Relaxed point defects in Ag2CdGeS4 (Pna21)

Each is one defect in a periodic cell, named by the atoms that it adds and removes. Nearby atoms may have rearranged, and its site needn't be the most stable one. Unless it was free, the lattice is the bulk crystal's, which may come from another functional.

Ni in place of one Ge atom (Ag16Cd8Ge7NiS32, charge -2, atomic moments summing to 1.8 μB), loosely relaxed in r2SCAN:
64
Lattice="0 8.0412 -6.6386 0 8.0412 6.6386 13.8207 0 0" pbc="T T T"
S 9.19 7.935 -5.955
S 2.237 7.974 -5.966
Ag 2.213 8.036 -3.506
Ag 5.822 5.948 -3.38
Ag 12.776 6.067 -3.406
Cd 9.114 8.126 -3.403
Ge 5.674 10.005 -3.344
Ge 12.568 10.11 -3.329
S 4.634 3.801 -2.618
S 11.534 3.915 -2.591
S 4.655 8.149 -2.614
S 11.541 8.233 -2.624
S 0.828 9.964 -2.561
S 7.779 10.117 -2.57
S 4.62 11.832 -2.629
S 11.566 11.969 -2.601
S 1.281 5.978 -2.262
S 8.139 6.065 -2.255
Ag 4.675 3.974 -0.106
Cd 11.652 4.121 -0.052
Cd 4.697 7.993 -0.06
Ag 11.645 8.027 -0.124
Ag 4.593 12.049 -0.089
Ag 1.012 1.981 0.012
Ag 8.022 2.083 -0.029
Ge 1.264 5.961 -0.043
Ge 8.132 6.095 -0.022
Ag 0.989 9.946 0.003
Ag 8.012 10.127 -0.017
Cd 11.734 12.295 -0.029
Ge 8.127 14.138 -0.027
Ni 1.433 14.005 0.104
S 2.262 4.121 0.721
S 9.185 4.252 0.697
S 6.039 5.975 0.748
S 2.263 7.831 0.682
S 9.187 7.93 0.698
S 2.227 11.999 0.684
S 9.204 12.292 0.653
S 6.025 14.032 0.707
S 12.993 6.092 0.776
S 13.096 14.157 0.763
S 5.727 1.978 1.069
S 12.488 2.028 1.081
S 5.708 10.032 1.068
S 12.471 10.093 1.082
Cd 2.175 11.936 3.142
Ag 9.164 4.041 3.225
Ag 2.1 7.953 3.187
Ag 9.13 12.092 3.157
Cd 2.103 4.01 3.295
Ag 5.785 5.962 3.324
Cd 9.129 8.131 3.26
Ge 5.67 9.99 3.298
Ge 12.568 10.106 3.305
Ag 12.959 6.098 3.357
S 4.615 8.163 4.001
S 11.556 8.23 4.009
S 0.825 9.992 4.093
S 7.778 10.126 4.062
S 8.131 6.073 4.375
S 1.344 5.997 4.495
Ag 11.674 7.924 6.528
Cd 4.588 8.005 6.589

Ni in place of one Ge atom (Ag16Cd8Ge7NiS32, atomic moments summing to 1.7 μB), relaxed in r2SCAN:
64
Lattice="0 8.0412 -6.6386 0 8.0412 6.6386 13.8207 0 0" pbc="T T T"
S 2.212 7.848 -5.972
S 9.18 7.937 -5.946
Ag 2.244 8.021 -3.513
Ag 5.875 5.948 -3.37
Ag 12.74 6.086 -3.354
Cd 9.106 8.129 -3.393
Ge 5.669 10.004 -3.351
Ge 12.601 10.117 -3.323
S 4.621 3.82 -2.645
S 11.543 3.904 -2.601
S 4.651 8.136 -2.641
S 11.552 8.261 -2.614
S 0.885 9.979 -2.584
S 7.767 10.12 -2.57
S 4.644 11.854 -2.616
S 11.606 11.979 -2.58
S 1.25 6.013 -2.266
S 8.173 6.059 -2.243
Ag 4.693 4.007 -0.135
Cd 11.624 4.102 -0.054
Cd 4.711 7.961 -0.082
Ag 11.62 8.059 -0.113
Ag 4.559 12.015 -0.075
Ag 11.645 16.01 -0.052
Ag 1.079 1.932 -0.009
Ag 7.97 2.089 -0.008
Ge 1.238 5.97 -0.038
Ge 8.149 6.093 -0.013
Ag 1.054 9.991 -0.04
Ag 7.977 10.117 -0.009
Cd 11.678 12.217 -0.001
Ni 1.261 14.032 -0.006
Ge 8.131 14.127 -0.026
S 2.27 4.134 0.7
S 9.18 4.234 0.71
S 2.262 7.835 0.682
S 9.184 7.943 0.71
S 2.166 12.158 0.653
S 9.191 12.273 0.674
S 6.026 14.006 0.717
S 6.051 5.972 0.753
S 12.97 6.095 0.763
S 13.057 14.146 0.81
S 5.655 1.977 1.06
S 12.566 2.036 1.084
S 5.656 10.031 1.058
S 12.561 10.08 1.096
Ag 9.185 4.03 3.237
Ag 2.143 7.96 3.175
Cd 2.178 11.982 3.168
Ag 9.112 12.06 3.18
Cd 2.187 3.995 3.262
Ag 5.833 5.972 3.319
Ag 12.898 6.1 3.31
Cd 9.128 8.126 3.27
Ge 5.653 9.993 3.294
Ge 12.598 10.099 3.326
S 4.614 8.147 4.001
S 11.58 8.233 4.051
S 0.876 9.997 4.085
S 7.751 10.112 4.073
S 8.16 6.06 4.383
S 1.309 6.016 4.462
Cd 4.626 7.967 6.572

Ni in place of one Ge atom (Ag16Cd8Ge7NiS32, charge +2), relaxed in r2SCAN:
64
Lattice="0 8.0412 -6.6386 0 8.0412 6.6386 13.8207 0 0" pbc="T T T"
S 2.223 7.804 -5.933
S 9.18 7.936 -5.945
Ag 2.234 8.065 -3.49
Ag 5.875 5.975 -3.373
Ag 12.727 6.106 -3.416
Cd 9.088 8.138 -3.388
Ge 5.648 10.026 -3.329
Ge 12.606 10.122 -3.345
S 4.618 3.853 -2.628
S 11.559 3.933 -2.637
S 4.631 8.148 -2.633
S 11.566 8.256 -2.637
S 0.899 10.024 -2.585
S 7.751 10.135 -2.558
S 4.632 11.896 -2.587
S 11.589 11.979 -2.615
S 1.219 6.052 -2.281
S 8.17 6.059 -2.253
Ag 4.701 4.047 -0.123
Cd 11.609 4.09 -0.076
Cd 4.716 7.967 -0.075
Ag 11.609 8.08 -0.136
Ag 1.077 10.017 -0.059
Ag 11.624 16.008 -0.052
Ag 1.124 1.903 -0.021
Ag 7.955 2.087 0.008
Ge 1.222 5.99 -0.038
Ge 8.157 6.099 -0.024
Ag 7.945 10.104 -0.008
Ag 4.522 12.007 -0.046
Cd 11.621 12.173 -0.035
Ni 1.237 14.075 -0.018
Ge 8.132 14.117 -0.034
S 2.136 12.244 0.639
S 2.267 4.15 0.694
S 9.177 4.228 0.7
S 12.946 6.105 0.742
S 2.256 7.844 0.712
S 9.186 7.962 0.701
S 9.172 12.258 0.696
S 6.027 13.99 0.722
S 13.057 14.141 0.75
S 6.062 5.992 0.766
S 5.634 2.006 1.074
S 12.608 2.02 1.054
S 5.629 10.057 1.073
S 12.605 10.083 1.074
Ag 9.155 4.026 3.214
Ag 2.131 7.957 3.203
Cd 2.197 12.023 3.2
Ag 9.104 12.041 3.21
Cd 2.198 4.042 3.253
Ag 5.848 5.991 3.32
Ag 12.839 6.101 3.262
Cd 9.107 8.129 3.259
Ge 5.63 10.014 3.318
Ge 12.601 10.108 3.315
S 4.594 8.146 4.02
S 11.575 8.25 4.052
S 0.893 10.01 4.082
S 7.731 10.108 4.089
S 8.169 6.055 4.378
S 1.193 6.056 4.493
Cd 4.68 7.975 6.583

Ni in place of one Ge atom (Ag16Cd8Ge7NiS32, charge -4, atomic moments summing to 1.7 μB), loosely relaxed in r2SCAN:
64
Lattice="0 8.0412 -6.6386 0 8.0412 6.6386 13.8207 0 0" pbc="T T T"
S 9.177 7.949 -6.038
S 2.286 7.893 -5.938
Ag 2.224 8.055 -3.495
Cd 9.126 8.112 -3.492
Ag 5.87 5.96 -3.415
Ag 12.71 6.047 -3.349
Ge 5.692 9.992 -3.336
Ge 12.602 10.096 -3.317
S 4.642 3.828 -2.63
S 4.668 8.136 -2.598
S 11.535 8.26 -2.596
S 7.797 10.095 -2.572
S 4.627 11.802 -2.597
S 11.621 11.964 -2.587
S 11.538 3.844 -2.547
S 8.206 6.054 -2.469
S 0.856 9.973 -2.531
S 1.251 5.985 -2.281
Ag 4.649 3.972 -0.123
Ge 1.247 5.964 -0.055
Ag 11.624 8.037 -0.092
Ag 4.568 12.066 -0.068
Ge 8.118 14.14 -0.076
Ag 1.139 1.909 0.018
Ag 8.02 2.122 -0.034
Cd 11.615 4.045 0.007
Ge 8.094 6.109 -0.048
Cd 4.662 7.956 -0.029
Ag 7.967 10.031 -0.034
Ag 1.066 10.07 0.028
Cd 11.645 12.215 -0.01
Ni 1.215 14.064 0.093
S 9.124 12.248 0.572
S 2.225 4.11 0.711
S 12.967 6.068 0.742
S 2.195 7.871 0.658
S 2.224 12.146 0.684
S 6.015 14.04 0.661
S 9.226 4.162 0.77
S 5.856 5.954 0.841
S 9.256 8.041 0.795
S 12.909 14.109 0.819
S 5.733 1.994 1.075
S 12.611 1.996 1.094
S 5.669 10.034 1.058
S 12.543 10.088 1.096
Cd 2.186 11.959 3.12
Ag 9.189 12.077 3.072
Ag 2.125 7.94 3.164
Cd 2.13 4.014 3.28
Ag 9.2 4.04 3.267
Ag 13.009 6.083 3.322
Cd 9.172 8.18 3.288
Ge 5.685 10.016 3.288
Ge 12.614 10.082 3.318
Ag 5.746 5.981 3.355
S 4.613 8.214 4.025
S 11.623 8.204 4.04
S 0.873 10.001 4.107
S 7.781 10.165 4.074
S 8.131 6.092 4.324
S 1.369 6.002 4.481
Ag 11.67 7.977 6.542
Cd 4.609 8.03 6.6

Ni in place of one Ge atom (Ag16Cd8Ge7NiS32, charge -3, atomic moments summing to 1 μB), loosely relaxed in r2SCAN:
64
Lattice="0 8.0412 -6.6386 0 8.0412 6.6386 13.8207 0 0" pbc="T T T"
S 2.259 7.892 -5.968
S 9.184 7.938 -5.949
Ag 2.214 8.048 -3.521
Ag 5.817 5.947 -3.387
Ag 12.757 6.057 -3.401
Cd 9.128 8.122 -3.407
Ge 5.682 10.01 -3.339
Ge 12.588 10.107 -3.322
S 4.636 3.8 -2.613
S 11.535 3.887 -2.575
S 4.66 8.15 -2.611
S 11.547 8.237 -2.612
S 7.793 10.112 -2.567
S 4.624 11.835 -2.621
S 11.574 11.967 -2.612
S 0.845 9.971 -2.544
S 1.275 5.981 -2.272
S 8.133 6.068 -2.26
Ag 4.662 3.968 -0.097
Cd 4.689 8.003 -0.058
Ag 11.647 8.023 -0.116
Ag 4.585 12.066 -0.084
Ag 1.08 1.911 0.032
Ag 8.04 2.079 -0.035
Cd 11.667 4.101 -0.038
Ge 1.271 5.966 -0.05
Ge 8.131 6.094 -0.021
Ag 1.051 10.029 0.029
Ag 7.992 10.108 -0.023
Cd 11.665 12.249 -0.025
Ge 8.11 14.135 -0.021
Ni 1.27 14.04 0.094
S 2.251 4.104 0.706
S 9.193 4.254 0.698
S 6.032 5.976 0.745
S 2.256 7.858 0.667
S 9.189 7.93 0.702
S 2.227 12.116 0.661
S 9.155 12.265 0.664
S 6 14.04 0.705
S 12.993 6.085 0.774
S 12.966 14.133 0.768
S 5.756 1.993 1.072
S 12.531 2.015 1.083
S 5.699 10.042 1.065
S 12.505 10.079 1.079
Cd 2.18 11.946 3.101
Ag 9.166 4.041 3.224
Ag 2.115 7.945 3.18
Ag 9.14 12.1 3.164
Cd 2.105 4.029 3.284
Ag 5.785 5.96 3.322
Cd 9.139 8.125 3.264
Ge 5.676 9.99 3.298
Ge 12.591 10.092 3.306
Ag 12.992 6.086 3.36
S 4.624 8.162 4.001
S 11.573 8.21 3.998
S 0.847 10 4.102
S 7.791 10.126 4.061
S 8.131 6.07 4.368
S 1.367 6.004 4.502
Ag 11.651 7.958 6.512
Cd 4.589 8.029 6.595

Ni in place of one Ge atom (Ag16Cd8Ge7NiS32, charge -1, atomic moments summing to 2.5 μB), relaxed in r2SCAN:
64
Lattice="0 8.0412 -6.6386 0 8.0412 6.6386 13.8207 0 0" pbc="T T T"
S 2.262 7.825 -5.936
S 9.182 7.942 -5.945
Ag 2.216 8.049 -3.478
Ag 5.841 5.953 -3.369
Ag 12.754 6.073 -3.374
Cd 9.109 8.136 -3.394
Ge 5.669 10.005 -3.341
Ge 12.588 10.111 -3.331
S 4.634 3.808 -2.621
S 11.54 3.905 -2.6
S 4.653 8.146 -2.616
S 11.551 8.245 -2.626
S 0.855 9.989 -2.554
S 7.769 10.126 -2.566
S 4.627 11.843 -2.615
S 11.569 11.962 -2.607
S 1.263 5.997 -2.267
S 8.158 6.067 -2.253
Ag 4.693 3.999 -0.113
Cd 11.646 4.098 -0.057
Cd 4.71 7.967 -0.064
Ag 11.625 8.047 -0.123
Ag 4.601 12.034 -0.077
Ag 1.09 1.889 0.025
Ag 7.991 2.086 -0.02
Ge 1.251 5.967 -0.046
Ge 8.148 6.096 -0.022
Ag 1.056 10.028 0.008
Ag 7.985 10.12 -0.014
Cd 11.677 12.225 -0.037
Ni 1.266 14.02 -0.01
Ge 8.14 14.136 -0.029
Cd 4.635 16.012 -0.044
S 2.266 4.123 0.7
S 9.189 4.243 0.693
S 2.264 7.836 0.676
S 9.186 7.939 0.705
S 2.232 12.16 0.694
S 9.189 12.278 0.668
S 6.046 14.012 0.721
S 6.058 5.973 0.761
S 12.978 6.093 0.751
S 13.023 14.137 0.773
S 5.688 1.978 1.07
S 12.557 2.025 1.077
S 5.677 10.024 1.071
S 12.537 10.085 1.084
Ag 9.158 4.037 3.212
Ag 2.134 7.979 3.178
Cd 2.185 11.967 3.176
Ag 9.123 12.081 3.172
Cd 2.15 3.998 3.262
Ag 5.807 5.966 3.329
Ag 12.876 6.092 3.306
Cd 9.124 8.133 3.263
Ge 5.662 9.989 3.303
Ge 12.589 10.103 3.312
S 4.616 8.155 4.019
S 11.564 8.235 4.019
S 0.854 9.996 4.099
S 7.765 10.12 4.069
S 1.282 6.008 4.43
S 8.15 6.068 4.377
Ag 11.646 7.964 6.542

Ni in place of one Ge atom (Ag16Cd8Ge7NiS32, charge +1, atomic moments summing to 0.9 μB), loosely relaxed in r2SCAN:
64
Lattice="0 8.0412 -6.6386 0 8.0412 6.6386 13.8207 0 0" pbc="T T T"
S 2.191 7.82 -5.944
S 9.167 7.935 -5.945
Ag 2.241 8.026 -3.498
Ag 5.879 5.949 -3.373
Ag 12.738 6.079 -3.394
Cd 9.101 8.125 -3.391
Ge 5.664 10.003 -3.351
Ge 12.607 10.119 -3.332
S 4.617 3.823 -2.645
S 11.56 3.91 -2.629
S 4.646 8.133 -2.644
S 11.565 8.256 -2.632
S 0.894 9.993 -2.587
S 7.762 10.118 -2.571
S 4.646 11.861 -2.616
S 11.599 11.977 -2.592
S 1.238 6.017 -2.28
S 8.178 6.047 -2.253
Ag 4.711 4.018 -0.136
Cd 11.616 4.106 -0.073
Cd 4.722 7.95 -0.088
Ag 11.623 8.085 -0.128
Ag 1.083 9.996 -0.052
Ag 4.57 11.985 -0.074
Cd 4.631 15.988 -0.056
Ag 1.085 1.926 -0.018
Ag 7.956 2.092 -0.006
Ge 1.237 5.978 -0.046
Ge 8.158 6.091 -0.024
Ag 7.976 10.114 -0.014
Cd 11.665 12.22 -0.014
Ni 1.238 14.052 -0.028
Ge 8.132 14.119 -0.034
S 2.171 12.208 0.608
S 2.276 4.136 0.676
S 9.179 4.225 0.703
S 12.965 6.103 0.741
S 2.272 7.829 0.7
S 9.193 7.945 0.7
S 9.192 12.267 0.682
S 6.027 13.987 0.716
S 6.063 5.971 0.757
S 13.053 14.188 0.771
S 5.638 1.968 1.056
S 12.579 2.038 1.071
S 5.656 10.021 1.063
S 12.601 10.097 1.08
Cd 2.205 3.989 3.233
Ag 9.174 4.02 3.225
Ag 2.137 7.933 3.198
Cd 2.195 12.001 3.152
Ag 9.113 12.035 3.19
Ag 5.848 5.973 3.316
Ag 12.874 6.069 3.275
Cd 9.124 8.121 3.259
Ge 5.642 9.992 3.301
Ge 12.613 10.095 3.316
S 4.604 8.133 4.012
S 11.592 8.229 4.032
S 0.902 9.997 4.073
S 7.741 10.099 4.077
S 8.169 6.053 4.378
S 1.258 5.986 4.466
Ag 11.611 8.003 6.568

Fe in place of one Ge atom (Ag16Cd8FeGe7S32, charge -2, atomic moments summing to 3.7 μB), relaxed in r2SCAN:
64
Lattice="0 8.0412 -6.6386 0 8.0412 6.6386 13.8207 0 0" pbc="T T T"
S 2.296 7.883 -5.914
S 9.171 7.932 -5.948
Ag 2.224 8.061 -3.459
Ag 5.842 5.95 -3.385
Ag 12.746 6.074 -3.352
Cd 9.122 8.125 -3.4
Ge 5.688 10.003 -3.34
Ge 12.583 10.115 -3.32
S 4.663 3.806 -2.606
S 11.531 3.895 -2.582
S 4.674 8.143 -2.616
S 11.542 8.253 -2.608
S 7.792 10.118 -2.57
S 4.623 11.827 -2.631
S 11.565 11.969 -2.605
S 0.841 9.988 -2.542
S 1.268 5.988 -2.273
S 8.153 6.065 -2.245
Ag 4.708 3.991 -0.1
Ge 1.266 5.969 -0.058
Cd 4.709 7.985 -0.066
Ag 11.637 8.042 -0.108
Ag 4.599 12.048 -0.101
Ag 1.068 1.894 0.045
Ag 8.016 2.081 -0.036
Cd 11.66 4.105 -0.046
Ge 8.145 6.092 -0.015
Ag 1.039 10.038 0.022
Ag 7.979 10.095 -0.024
Cd 11.655 12.235 -0.026
Fe 1.249 14.014 0
Ge 8.12 14.128 -0.018
S 2.265 7.852 0.636
S 2.273 4.112 0.664
S 9.194 4.244 0.694
S 12.992 6.093 0.747
S 9.192 7.931 0.704
S 9.155 12.261 0.664
S 6.022 14.026 0.706
S 6.054 5.982 0.761
S 2.268 12.096 0.752
S 12.926 14.142 0.796
S 5.731 1.988 1.076
S 12.537 2.031 1.088
S 5.687 10.032 1.073
S 12.518 10.085 1.092
Ag 2.131 8.006 3.138
Cd 2.135 3.988 3.226
Ag 9.163 4.04 3.217
Cd 2.197 11.934 3.195
Ag 9.13 12.091 3.167
Ag 5.792 5.96 3.334
Ag 12.893 6.096 3.319
Cd 9.133 8.12 3.265
Ge 5.675 9.989 3.301
Ge 12.585 10.1 3.316
S 4.615 8.163 3.998
S 11.561 8.225 4.01
S 0.834 9.983 4.12
S 7.785 10.115 4.058
S 1.332 6.003 4.35
S 8.138 6.064 4.385
Ag 11.636 7.993 6.522
Cd 4.614 8.008 6.587

Fe in place of one Ge atom (Ag16Cd8FeGe7S32, atomic moments summing to 3.7 μB), relaxed in r2SCAN:
64
Lattice="0 8.0412 -6.6386 0 8.0412 6.6386 13.8207 0 0" pbc="T T T"
S 2.236 7.884 -5.971
S 9.17 7.933 -5.934
Ag 2.244 8.051 -3.497
Ag 5.876 5.951 -3.357
Cd 9.099 8.132 -3.385
Ag 12.712 6.098 -3.323
Ge 5.672 10.002 -3.35
Ge 12.592 10.125 -3.321
S 4.629 3.816 -2.649
S 11.541 3.896 -2.592
S 4.653 8.136 -2.642
S 11.542 8.276 -2.604
S 0.875 9.99 -2.578
S 7.764 10.123 -2.561
S 4.638 11.851 -2.622
S 11.598 11.989 -2.581
S 1.246 6.013 -2.283
S 8.175 6.058 -2.238
Ag 4.71 4.014 -0.146
Ge 1.243 5.973 -0.056
Cd 4.722 7.953 -0.087
Ag 11.62 8.059 -0.105
Ag 4.589 12.017 -0.092
Ag 1.055 1.954 -0.013
Ag 7.976 2.084 -0.009
Cd 11.625 4.112 -0.05
Ge 8.153 6.093 -0.009
Ag 1.046 9.964 -0.034
Ag 7.974 10.107 -0.002
Cd 11.652 12.203 -0.006
Fe 1.258 14.027 -0.016
Ge 8.128 14.125 -0.019
S 2.28 4.134 0.667
S 9.181 4.233 0.711
S 2.274 7.83 0.662
S 9.187 7.939 0.72
S 2.186 12.12 0.675
S 9.177 12.268 0.684
S 6.024 14.008 0.728
S 6.057 5.971 0.761
S 12.981 6.097 0.755
S 13.012 14.144 0.825
S 5.664 1.99 1.063
S 12.555 2.042 1.087
S 5.654 10.022 1.06
S 12.558 10.086 1.096
Cd 2.197 3.962 3.212
Ag 9.17 4.032 3.23
Ag 2.174 7.978 3.154
Cd 2.184 11.966 3.201
Ag 9.115 12.061 3.189
Ag 5.839 5.968 3.323
Ag 12.871 6.1 3.306
Cd 9.127 8.123 3.276
Ge 5.658 9.989 3.292
Ge 12.593 10.098 3.325
S 4.62 8.145 4.007
S 11.582 8.226 4.048
S 0.871 9.979 4.08
S 7.752 10.11 4.074
S 1.332 5.996 4.411
S 8.159 6.059 4.391
Cd 4.66 7.98 6.572
Ag 11.626 7.995 6.581

Fe in place of one Ge atom (Ag16Cd8FeGe7S32, charge +2, atomic moments summing to 2 μB), relaxed in r2SCAN:
64
Lattice="0 8.0412 -6.6386 0 8.0412 6.6386 13.8207 0 0" pbc="T T T"
S 2.258 7.822 -5.934
S 9.172 7.919 -5.928
Ag 2.252 8.081 -3.477
Ag 5.895 5.98 -3.353
Ag 12.692 6.101 -3.392
Cd 9.093 8.138 -3.378
Ge 12.609 10.122 -3.355
Ge 5.659 10.02 -3.333
S 4.646 3.84 -2.632
S 11.564 3.907 -2.628
S 4.646 8.145 -2.627
S 11.567 8.267 -2.625
S 0.893 10.021 -2.576
S 4.638 11.886 -2.588
S 11.594 11.977 -2.613
S 7.752 10.127 -2.545
S 1.219 6.041 -2.309
S 8.193 6.049 -2.255
Ag 4.716 4.054 -0.133
Cd 11.622 4.081 -0.069
Ge 1.232 5.985 -0.067
Cd 4.726 7.941 -0.073
Ag 11.608 8.081 -0.12
Ag 4.567 12.003 -0.06
Cd 4.723 16.008 -0.054
Ag 1.111 1.914 -0.017
Ag 7.961 2.069 0.018
Ge 8.171 6.085 -0.026
Ag 1.092 9.991 -0.05
Ag 7.951 10.08 0.005
Cd 11.605 12.148 -0.042
Fe 1.238 14.053 -0.022
Ge 8.139 14.1 -0.027
S 2.274 4.142 0.67
S 9.185 4.215 0.705
S 12.962 6.102 0.735
S 2.263 7.831 0.704
S 9.193 7.942 0.719
S 2.178 12.199 0.678
S 9.167 12.242 0.711
S 6.04 13.983 0.738
S 6.083 5.979 0.777
S 13.009 14.126 0.762
S 12.607 2.008 1.047
S 5.635 2.011 1.071
S 5.634 10.037 1.067
S 12.621 10.086 1.067
Cd 2.217 3.997 3.219
Ag 9.152 4.013 3.212
Ag 2.152 7.952 3.193
Cd 2.206 11.99 3.243
Ag 9.109 12.024 3.221
Ag 5.863 5.988 3.322
Ag 12.812 6.102 3.251
Cd 9.116 8.12 3.275
Ge 5.64 9.992 3.309
Ge 12.612 10.096 3.306
S 4.6 8.139 4.036
S 11.585 8.241 4.051
S 0.894 9.981 4.087
S 7.732 10.095 4.1
S 1.207 6.02 4.442
S 8.178 6.041 4.385
Ag 11.6 7.974 6.577

Fe in place of one Ge atom (Ag16Cd8FeGe7S32, charge -4, atomic moments summing to 3.7 μB), loosely relaxed in r2SCAN:
64
Lattice="0 8.0412 -6.6386 0 8.0412 6.6386 13.8207 0 0" pbc="T T T"
S 2.238 7.896 -5.926
S 9.314 8.254 -5.731
Ag 2.228 8.042 -3.471
Ag 12.767 6.095 -3.416
Ag 5.818 5.963 -3.34
Cd 9.17 8.242 -3.302
Ge 5.667 10.029 -3.328
Ge 12.623 10.117 -3.3
S 4.606 11.872 -2.65
S 4.65 3.773 -2.563
S 11.603 3.9 -2.576
S 4.646 8.179 -2.581
S 11.638 8.249 -2.55
S 11.554 11.929 -2.586
S 0.894 9.998 -2.541
S 7.729 10.181 -2.508
S 1.27 5.979 -2.265
S 8.16 6.107 -2.3
Ag 4.727 3.993 -0.07
Ge 1.259 5.965 -0.051
Ge 8.177 6.099 -0.074
Cd 4.729 7.976 -0.057
Ag 11.678 8.056 -0.058
Ag 4.59 12.071 -0.133
Ge 8.194 14.223 -0.108
Ag 1.105 1.933 0.011
Ag 7.92 2.014 -0.037
Cd 11.666 4.07 -0.041
Ag 1.133 10.021 0.003
Ag 7.873 10.125 0.019
Cd 11.522 12.163 0.04
Fe 1.186 14.022 0.014
Cd 4.61 15.91 0.039
S 9.185 4.208 0.536
S 9.202 7.967 0.569
S 2.29 4.13 0.675
S 6.077 5.983 0.7
S 2.279 7.826 0.656
S 2.237 12.118 0.745
S 12.849 14.11 0.739
S 12.994 6.069 0.766
S 9.156 12.086 0.788
S 5.916 13.96 0.822
S 5.648 1.963 1.092
S 12.632 2.053 1.112
S 5.595 10.028 1.114
S 12.634 10.07 1.099
Ag 9.212 3.928 3.044
Cd 9.099 8.108 3.131
Cd 2.142 4.02 3.237
Ag 2.154 7.982 3.162
Cd 2.232 11.934 3.181
Ag 5.802 6.009 3.315
Ge 5.657 9.955 3.34
Ge 12.615 10.086 3.316
Ag 9.158 12.079 3.252
Ag 12.805 6.089 3.361
S 8.2 5.995 3.947
S 11.531 8.258 4.007
S 4.586 8.142 4.055
S 0.871 9.982 4.113
S 7.762 10.083 4.069
S 1.272 6.007 4.357
Ag 11.594 8.032 6.534

Fe in place of one Ge atom (Ag16Cd8FeGe7S32, charge -3, atomic moments summing to 4.4 μB), relaxed in r2SCAN:
64
Lattice="0 8.0412 -6.6386 0 8.0412 6.6386 13.8207 0 0" pbc="T T T"
S 9.17 7.948 -6.013
S 2.309 7.858 -5.899
Cd 9.106 8.124 -3.467
Ag 5.889 5.96 -3.399
Ag 12.716 6.091 -3.351
Ag 2.229 8.059 -3.443
Ge 5.677 9.99 -3.322
Ge 12.602 10.114 -3.323
S 4.665 3.828 -2.611
S 11.539 3.886 -2.584
S 4.668 8.13 -2.595
S 11.53 8.275 -2.617
S 7.777 10.102 -2.558
S 4.617 11.817 -2.612
S 11.59 11.965 -2.594
S 0.861 9.995 -2.54
S 8.209 6.055 -2.41
S 1.243 5.994 -2.272
Ag 4.702 3.996 -0.11
Ge 1.229 5.973 -0.053
Ag 11.602 8.061 -0.114
Ag 4.619 12.027 -0.097
Ge 8.141 14.127 -0.055
Ag 1.117 1.87 0.032
Ag 7.981 2.106 -0.024
Cd 11.613 4.061 -0.032
Ge 8.132 6.102 -0.028
Cd 4.677 7.94 -0.034
Ag 1.053 10.078 0.007
Ag 7.951 10.061 -0.014
Cd 11.664 12.218 -0.016
Fe 1.25 14.006 -0.01
Cd 4.631 16.034 -0.025
S 2.213 7.864 0.637
S 9.157 12.246 0.6
S 2.244 4.118 0.66
S 12.949 6.082 0.72
S 6.042 14.013 0.678
S 9.223 4.141 0.752
S 5.925 5.964 0.836
S 9.239 8.042 0.775
S 2.289 12.112 0.764
S 12.93 14.134 0.799
S 5.699 1.986 1.093
S 12.608 2.023 1.09
S 5.658 10.015 1.085
S 12.559 10.085 1.099
Ag 2.161 7.997 3.141
Ag 9.15 12.06 3.102
Cd 2.15 4 3.217
Ag 9.168 4.027 3.243
Cd 2.206 11.952 3.209
Ag 12.862 6.101 3.292
Cd 9.153 8.164 3.274
Ge 5.672 10 3.31
Ge 12.605 10.102 3.322
Ag 5.787 5.987 3.356
S 4.604 8.19 4.037
S 11.589 8.237 4.043
S 0.86 9.986 4.117
S 7.769 10.137 4.077
S 1.308 6.004 4.338
S 8.148 6.079 4.35
Ag 11.646 8.005 6.56

Fe in place of one Ge atom (Ag16Cd8FeGe7S32, charge -1, atomic moments summing to 4.5 μB), relaxed in r2SCAN:
64
Lattice="0 8.0412 -6.6386 0 8.0412 6.6386 13.8207 0 0" pbc="T T T"
S 2.287 7.866 -5.929
S 9.169 7.938 -5.939
Ag 2.227 8.063 -3.461
Ag 5.851 5.954 -3.365
Cd 9.108 8.134 -3.39
Ag 12.732 6.081 -3.343
Ge 5.677 10.002 -3.339
Ge 12.586 10.117 -3.324
S 4.647 3.809 -2.622
S 11.536 3.898 -2.592
S 4.663 8.143 -2.619
S 11.543 8.259 -2.615
S 0.853 9.995 -2.551
S 7.775 10.127 -2.564
S 4.623 11.84 -2.627
S 11.568 11.972 -2.603
S 1.259 5.996 -2.278
S 8.16 6.066 -2.243
Ag 4.706 4.005 -0.119
Cd 11.647 4.106 -0.051
Ge 1.255 5.972 -0.057
Cd 4.72 7.966 -0.07
Ag 11.624 8.05 -0.113
Ag 4.621 12.03 -0.103
Ag 1.064 1.907 0.024
Ag 8.001 2.086 -0.024
Ge 8.15 6.094 -0.013
Ag 1.044 10.013 0.007
Ag 7.981 10.106 -0.015
Cd 11.648 12.212 -0.035
Fe 1.258 14.01 -0.018
Ge 8.128 14.132 -0.019
S 2.272 4.12 0.666
S 9.191 4.241 0.697
S 12.984 6.097 0.741
S 2.273 7.84 0.652
S 9.189 7.937 0.708
S 2.26 12.114 0.731
S 9.169 12.271 0.675
S 6.031 14.013 0.724
S 6.06 5.974 0.766
S 12.96 14.143 0.79
S 5.7 1.992 1.074
S 12.548 2.034 1.085
S 5.678 10.019 1.075
S 12.536 10.09 1.089
Cd 2.162 3.967 3.214
Ag 9.158 4.04 3.215
Ag 2.154 8 3.151
Cd 2.194 11.947 3.215
Ag 9.123 12.083 3.179
Ag 5.811 5.965 3.332
Ag 12.854 6.093 3.301
Cd 9.124 8.126 3.267
Ge 5.668 9.987 3.303
Ge 12.586 10.1 3.315
S 4.617 8.154 4.015
S 11.564 8.228 4.016
S 0.849 9.979 4.1
S 7.77 10.116 4.068
S 1.301 5.989 4.367
S 8.147 6.065 4.387
Ag 11.626 8.001 6.537
Cd 4.659 7.991 6.589
